Tetragonal Fe6SnGe from first principles

Fe6SnGe was derived from Fe6GaGe (P4/mmm; itself a constructed crystal) by replacing Ga by Sn.

How was it computed?
The geometry is from r2SCAN (VASP, 500 eV cutoff) under symmetry constraints. Values from PBEsol (VASP), the machine-learned potential MACE-MPA-0 and GAM (VASP) follow a separate relaxation.

Computing times, on virtual CPUs of a shared Intel Xeon server
Method | k-points | One run
r2SCAN (VASP) | 11×11×5 | not given
r2SCAN (GPAW) | 11×11×5 | 4.1 min on 8 CPUs
PBEsol (VASP) | 11×11×5 | not given
GAM (VASP) | 11×11×5 | not given
LAK (VASP) | 11×11×5 | not given
MACE-MPA-0 | n/a | under 1 s on 1 CPU
PBEsol+DMFT (w2dynamics) | 12×12×6 | not given
One run is the wall time to compute the 8-atom cell from scratch, at fixed geometry with those k-points, plus any analysis of its bands, orbitals and charges, which differs between methods. DMFT's k-points and times are for primitive cells, which can have fewer atoms, and one run covers its bands and all the iterations of its loop.

r2SCAN tends to overstate a metal's moments. GAM is a nonseparable gradient functional of the Minnesota family, made for molecules, including those with transition metals. The density of states is a broadened average over interpolated bands, and can be 20% or more from the value at the Fermi level itself. Bulk Fe6SnGe was computed with parallel spins. At its relaxed geometry under PBEsol, one antiparallel start ends about 225 meV per magnetic atom higher, and no other order was tried. That test may not hold for r2SCAN, which finds much larger moments.

Where are the atoms?
The crystal is tetragonal (P4/mmm). Its primitive cell in extended XYZ format, in Å:
8
Lattice="-3.7689 0 0 0 -3.7689 0 0 0 7.4091" pbc="T T T"
Fe 0 0 0
Fe 0 0 3.705
Fe 0 -1.884 1.939
Fe 0 -1.884 5.47
Fe -1.884 0 1.939
Fe -1.884 0 5.47
Sn -1.884 -1.884 0
Ge -1.884 -1.884 3.705

What is known of its stability?
At 0 K, MACE-MPA-0 finds no imaginary vibration in a supercell of 32 atoms.

What does the calculation predict?
Property | r2SCAN | PBEsol | MACE-MPA-0 | GAM
Formation energy (eV/atom) | 0.007 | −0.027 | 0.022 | −0.099
Spin moment per atom (μB) | 1.98 | 1.58 | n/a | 2.01
Volume per atom (Å³) | 13.16 | 12.29 | 13.01 | 13.41
Bulk modulus (GPa) | n/a | n/a | 152 | n/a
Density of states at E_F (states/eV per atom) | 0.40 | 0.84 | n/a | 0.49

It has no band gap in r2SCAN, and the states at the Fermi level are mainly Fe d. Dynamical mean-field theory (PBEsol+DMFT in w2dynamics; U = 6.6 eV and J = 0.82 eV on Fe d) describes the paramagnet at 600 K. Such results depend on U and J. The paramagnet is a metal whose carriers scatter off the localised d electrons of Fe, so no mass enhancement is given. It has unscreened d moments of up to 2.0 μB.